Relaxed point defects in LaScSe3 (Pnma)

Each is one defect in a periodic cell, named by the atoms that it adds and removes. Nearby atoms may have rearranged, and its site needn't be the most stable one. Unless it was free, the lattice is the bulk crystal's, which may come from another functional.

Ti in place of one La atom (La15Sc16Se48Ti, charge -1, atomic moments summing to 1.6 μB), loosely relaxed in r2SCAN:
80
Lattice="8.5083 -8.2165 0 8.5083 8.2165 0 0 0 14.1283" pbc="T T T"
Se 9.784 -5.222 0.286
Se 9.831 -1.066 0.272
Se 1.286 -0.924 0.329
Se 9.828 3.118 0.276
Sc 5.562 -5.07 0.698
Sc 14.083 -1.077 0.706
Sc 5.667 -1.005 0.743
Sc 5.674 3.067 0.742
Se 12.61 -3.119 1.619
Se 4.104 -3.044 1.628
Se 4.208 1.037 1.635
Se 12.599 1.029 1.614
Ti 8.444 -7.215 1.713
La 9.307 -3.223 2.534
La 9.245 1.022 2.489
La 9.301 5.263 2.543
Se 6.936 -5.238 2.945
Se 6.947 -1.066 3.045
Se 15.421 -0.954 2.972
Se 6.953 3.121 3.043
Se 11.177 -1.037 4.03
Se 11.179 3.082 4.035
Se 11.306 -5.098 4.1
Se 2.803 -1.071 4.105
La 4.992 -3.08 4.635
La 13.506 -3.088 4.617
La 5.008 1.029 4.596
La 13.542 1.026 4.584
Se 8.394 -7.193 5.437
Se 8.376 -3.13 5.451
Se 8.373 1.022 5.455
Se 8.382 5.176 5.455
Sc 9.929 -5.183 6.311
Sc 1.423 -0.981 6.315
Sc 9.903 -1.049 6.324
Sc 9.901 3.093 6.327
Se 5.61 -5.145 6.847
Se 14.117 -1.025 6.843
Se 5.63 -1.039 6.87
Se 5.629 3.09 6.871
Se 11.445 -3.08 7.321
Se 2.965 1.025 7.345
Se 11.436 1.024 7.291
Se 11.447 5.128 7.324
Sc 7.161 -3.096 7.814
Sc 7.156 1.025 7.813
Sc 15.684 1.023 7.775
Sc 7.158 5.145 7.809
Se 8.697 -5.142 8.685
Se 8.693 -1.034 8.691
Se 8.692 3.086 8.695
Se 8.695 7.192 8.686
La 12.031 -1.026 9.516
La 12.035 3.077 9.515
La 3.529 -1.028 9.56
La 3.528 3.079 9.555
Se 5.869 -3.083 10.11
Se 5.887 1.027 10.129
Se 14.375 1.03 10.098
Se 5.872 5.14 10.108
Se 10.117 -3.095 11.096
Se 1.61 1.022 11.131
Se 10.103 1.026 11.094
Se 10.11 5.147 11.107
La 7.799 -5.106 11.611
La 7.775 7.17 11.596
La 7.785 -1.038 11.67
La 7.785 3.093 11.672
Se 12.839 -1.051 12.501
Se 4.379 -1.019 12.538
Se 4.395 3.071 12.532
Se 12.833 3.106 12.503
Sc 11.347 -3.119 13.416
Sc 11.337 1.021 13.419
Sc 11.337 5.174 13.424
Sc 2.841 1.036 13.5
Se 15.506 1.026 13.722
Se 7.163 -3.103 13.864
Se 7.217 1.025 13.87
Se 7.17 5.168 13.861

Ti in place of one La atom (La15Sc16Se48Ti, atomic moments summing to 0.9 μB), loosely relaxed in r2SCAN:
80
Lattice="8.5083 -8.2165 0 8.5083 8.2165 0 0 0 14.1283" pbc="T T T"
Se 9.786 -5.269 0.329
Se 9.83 -1.073 0.278
Se 1.278 -0.895 0.328
Se 9.83 3.123 0.281
Sc 5.522 -5.033 0.707
Sc 14.035 -1.133 0.707
Sc 5.69 -1.005 0.752
Sc 5.691 3.056 0.751
Ti 8.367 -7.189 1.505
Se 12.596 -3.141 1.631
Se 4.089 -3.022 1.631
Se 4.22 1.028 1.63
Se 12.603 1.025 1.612
La 9.225 1.022 2.502
La 9.318 -3.2 2.566
La 9.321 5.249 2.564
Se 7.02 -5.303 2.879
Se 15.535 -0.857 2.878
Se 6.949 -1.08 3.056
Se 6.952 3.136 3.054
Se 11.187 -1.032 4.029
Se 11.188 3.078 4.028
Se 11.302 -5.112 4.1
Se 2.796 -1.056 4.099
La 5.013 1.026 4.597
La 13.548 1.027 4.599
La 4.959 -3.06 4.668
La 13.465 -3.102 4.667
Se 8.367 -7.19 5.472
Se 8.349 -3.141 5.452
Se 8.347 1.025 5.462
Se 8.35 5.189 5.45
Sc 9.919 -5.19 6.305
Sc 1.413 -0.975 6.302
Sc 9.887 -1.048 6.307
Sc 9.888 3.099 6.307
Se 14.107 -1.024 6.85
Se 5.599 -5.141 6.85
Se 5.625 -1.034 6.886
Se 5.624 3.086 6.885
Se 11.435 -3.079 7.309
Se 2.957 1.025 7.341
Se 11.427 1.024 7.272
Se 11.435 5.13 7.309
Sc 7.156 -3.095 7.822
Sc 7.154 1.026 7.832
Sc 15.672 1.026 7.799
Sc 7.154 5.147 7.821
Se 8.698 -5.139 8.684
Se 8.703 -1.036 8.683
Se 8.703 3.091 8.682
Se 8.7 7.19 8.681
La 3.533 -1.032 9.548
La 12.03 -1.029 9.5
La 3.531 3.082 9.548
La 12.029 3.077 9.498
Se 5.867 -3.087 10.115
Se 5.879 1.03 10.14
Se 14.357 1.027 10.11
Se 5.869 5.142 10.116
Se 10.112 -3.096 11.1
Se 1.617 1.023 11.133
Se 10.112 1.024 11.087
Se 10.117 5.143 11.099
La 7.792 -5.103 11.571
La 7.795 7.158 11.566
La 7.788 -1.024 11.656
La 7.788 3.082 11.66
Se 12.835 -1.055 12.509
Se 4.39 -1.033 12.545
Se 4.39 3.081 12.545
Se 12.834 3.104 12.508
Sc 11.336 -3.115 13.406
Sc 11.323 1.026 13.423
Sc 11.336 5.168 13.407
Sc 2.883 1.025 13.487
Se 15.446 1.026 13.662
Se 7.167 -3.115 13.85
Se 7.167 5.168 13.849
Se 7.228 1.026 13.869

Ti in place of one La atom (La15Sc16Se48Ti, charge +1), relaxed in HSE06:
80
Lattice="8.5083 -8.2165 0 8.5083 8.2165 0 0 0 14.1283" pbc="T T T"
Se 9.828 -1.069 0.294
Se 9.829 3.12 0.295
Se 9.766 -5.35 0.41
Se 1.259 -0.81 0.413
Sc 5.539 -5.035 0.705
Sc 14.051 -1.13 0.704
Sc 5.71 -1.014 0.749
Sc 5.713 3.068 0.75
Ti 8.383 -7.191 1.345
Se 12.609 -3.134 1.64
Se 4.1 -3.027 1.64
Se 4.259 1.029 1.625
Se 12.624 1.026 1.623
La 9.218 1.025 2.515
La 9.349 -3.192 2.598
La 9.356 5.243 2.598
Se 7.122 -5.416 2.806
Se 15.636 -0.743 2.804
Se 6.957 -1.093 3.06
Se 6.959 3.151 3.06
Se 11.183 -1.032 4.037
Se 11.184 3.078 4.039
Se 11.312 -5.109 4.12
Se 2.808 -1.062 4.119
La 5.028 1.027 4.61
La 13.537 1.026 4.634
La 13.425 -3.132 4.726
La 4.923 -3.034 4.726
Se 8.335 -3.15 5.442
Se 8.334 5.198 5.44
Se 8.343 -7.191 5.488
Se 8.34 1.024 5.465
Sc 9.906 -5.195 6.309
Sc 1.4 -0.971 6.306
Sc 9.873 -1.049 6.315
Sc 9.873 3.101 6.315
Se 5.591 -5.139 6.873
Se 5.615 -1.029 6.917
Se 14.098 -1.026 6.874
Se 5.614 3.08 6.918
Se 11.426 -3.087 7.307
Se 2.959 1.025 7.333
Se 11.432 1.025 7.251
Se 11.427 5.136 7.307
Sc 7.161 -3.091 7.828
Sc 7.156 1.025 7.85
Sc 15.687 1.025 7.812
Sc 7.16 5.142 7.826
Se 8.705 -5.132 8.693
Se 8.708 -1.036 8.696
Se 8.709 3.089 8.696
Se 8.707 7.183 8.69
La 3.519 -1.025 9.545
La 12.013 -1.029 9.487
La 3.518 3.073 9.546
La 12.013 3.079 9.487
Se 5.868 -3.075 10.12
Se 14.351 1.027 10.109
Se 5.87 5.13 10.12
Se 5.878 1.028 10.158
Se 10.106 -3.097 11.115
Se 10.128 1.024 11.092
Se 10.111 5.143 11.114
Se 1.61 1.022 11.155
La 7.758 -5.102 11.527
La 7.757 7.156 11.52
La 7.805 -1.013 11.658
La 7.805 3.068 11.658
Se 12.851 -1.034 12.503
Se 12.853 3.083 12.504
Se 4.351 -1.067 12.563
Se 4.353 3.115 12.564
Sc 11.353 -3.044 13.404
Sc 11.32 1.026 13.44
Sc 11.357 5.094 13.404
Sc 2.947 1.028 13.465
Se 15.411 1.026 13.617
Se 7.201 -3.133 13.84
Se 7.204 5.189 13.836
Se 7.236 1.027 13.859

Ti in place of one La atom (La15Sc16Se48Ti, atomic moments summing to 0.9 μB), relaxed in HSE06:
80
Lattice="8.5083 -8.2165 0 8.5083 8.2165 0 0 0 14.1283" pbc="T T T"
Se 9.738 -5.264 0.28
Se 9.827 -1.07 0.277
Se 9.82 3.118 0.284
Se 1.271 -0.839 0.413
Sc 5.549 -5.06 0.69
Sc 14.061 -1.092 0.71
Sc 5.679 -1.006 0.745
Sc 5.696 3.073 0.743
Ti 8.419 -7.203 1.555
Se 12.603 -3.129 1.621
Se 4.097 -3.042 1.631
Se 4.237 1.046 1.629
Se 12.597 1.034 1.614
La 9.231 1.019 2.503
La 9.359 -3.2 2.556
La 9.33 5.24 2.587
Se 7.05 -5.331 2.865
Se 15.491 -0.894 2.913
Se 6.953 -1.085 3.047
Se 6.958 3.135 3.052
Se 11.184 -1.031 4.035
Se 11.186 3.075 4.041
Se 11.318 -5.098 4.113
Se 2.806 -1.069 4.118
La 5.023 1.022 4.604
La 13.553 1.014 4.609
La 4.955 -3.052 4.685
La 13.481 -3.096 4.655
Se 8.356 -3.143 5.439
Se 8.374 -7.195 5.469
Se 8.353 1.022 5.46
Se 8.36 5.179 5.457
Sc 9.917 -5.187 6.312
Sc 9.885 -1.051 6.317
Sc 1.412 -0.979 6.316
Sc 9.89 3.09 6.324
Se 5.599 -5.142 6.858
Se 5.621 -1.036 6.899
Se 14.106 -1.028 6.862
Se 5.622 3.088 6.89
Se 11.442 -3.08 7.302
Se 2.968 1.024 7.333
Se 11.439 1.02 7.266
Se 11.44 5.129 7.313
Sc 7.164 -3.096 7.819
Sc 7.154 1.025 7.831
Sc 15.689 1.023 7.795
Sc 7.159 5.143 7.823
Se 8.703 -5.138 8.691
Se 8.701 -1.035 8.689
Se 8.702 3.086 8.694
Se 8.702 7.188 8.691
La 12.018 -1.03 9.505
La 3.518 3.079 9.543
La 12.024 3.078 9.5
La 3.519 -1.031 9.554
Se 5.872 -3.078 10.112
Se 5.878 1.025 10.139
Se 14.362 1.034 10.099
Se 5.865 5.133 10.11
Se 10.113 -3.089 11.093
Se 1.616 1.015 11.134
Se 10.111 1.026 11.086
Se 10.1 5.149 11.113
La 7.797 -5.101 11.584
La 7.74 7.166 11.557
La 7.791 -1.025 11.658
La 7.79 3.085 11.662
Se 12.838 -1.052 12.498
Se 4.379 3.098 12.541
Se 12.833 3.099 12.5
Se 4.342 -1.041 12.557
Sc 11.345 -3.09 13.402
Sc 11.325 1.018 13.42
Sc 11.341 5.122 13.409
Sc 2.9 1.054 13.475
Se 15.452 1.029 13.668
Se 7.166 -3.101 13.85
Se 7.227 1.025 13.861
Se 7.191 5.184 13.851

Ti in place of one La atom (La15Sc16Se48Ti, charge -1, atomic moments summing to 1.6 μB), relaxed in HSE06:
80
Lattice="8.5083 -8.2165 0 8.5083 8.2165 0 0 0 14.1283" pbc="T T T"
Se 9.78 -5.22 0.27
Se 9.829 -1.067 0.262
Se 1.276 -0.941 0.285
Se 9.826 3.117 0.265
Sc 5.564 -5.081 0.702
Sc 14.073 -1.081 0.7
Sc 5.663 -1.007 0.743
Sc 5.666 3.063 0.742
Se 12.6 -3.119 1.618
Se 4.096 -3.043 1.621
Se 4.207 1.032 1.632
Se 12.589 1.027 1.612
Ti 8.447 -7.193 1.765
La 9.303 -3.222 2.524
La 9.248 1.023 2.48
La 9.307 5.269 2.526
Se 6.895 -5.197 2.973
Se 6.953 -1.064 3.041
Se 15.402 -0.963 2.972
Se 6.956 3.123 3.04
Se 11.174 -1.036 4.029
Se 11.172 3.081 4.03
Se 11.32 -5.08 4.111
Se 2.817 -1.087 4.114
La 5.001 -3.08 4.627
La 13.51 -3.087 4.622
La 5.007 1.029 4.598
La 13.542 1.03 4.588
Se 8.391 -7.192 5.439
Se 8.376 -3.122 5.45
Se 8.37 1.023 5.455
Se 8.378 5.17 5.45
Sc 9.926 -5.178 6.314
Sc 1.421 -0.987 6.314
Sc 9.901 -1.045 6.327
Sc 9.901 3.093 6.329
Se 5.606 -5.142 6.86
Se 5.628 -1.038 6.879
Se 14.113 -1.023 6.855
Se 5.627 3.089 6.878
Se 11.451 -3.078 7.321
Se 2.972 1.025 7.334
Se 11.443 1.025 7.287
Se 11.452 5.127 7.323
Sc 7.166 -3.094 7.815
Sc 7.158 1.025 7.816
Sc 15.695 1.025 7.778
Sc 7.163 5.145 7.812
Se 8.703 -5.138 8.693
Se 8.697 -1.031 8.696
Se 8.696 3.086 8.696
Se 8.701 7.19 8.69
La 12.03 -1.027 9.52
La 12.034 3.076 9.523
La 3.526 -1.03 9.554
La 3.525 3.077 9.552
Se 5.878 -3.081 10.113
Se 5.889 1.028 10.13
Se 14.381 1.027 10.096
Se 5.875 5.137 10.111
Se 10.114 -3.092 11.094
Se 1.619 1.022 11.122
Se 10.102 1.023 11.093
Se 10.112 5.141 11.097
La 7.794 -5.117 11.624
La 7.778 7.171 11.611
La 7.782 -1.038 11.672
La 7.782 3.094 11.673
Se 12.842 -1.058 12.495
Se 4.385 -1.021 12.532
Se 4.388 3.067 12.531
Se 12.839 3.108 12.499
Sc 11.343 -3.124 13.411
Sc 11.347 1.025 13.411
Sc 11.339 5.176 13.415
Sc 2.845 1.025 13.49
Se 15.509 1.024 13.726
Se 7.166 -3.099 13.869
Se 7.222 1.026 13.87
Se 7.166 5.156 13.866
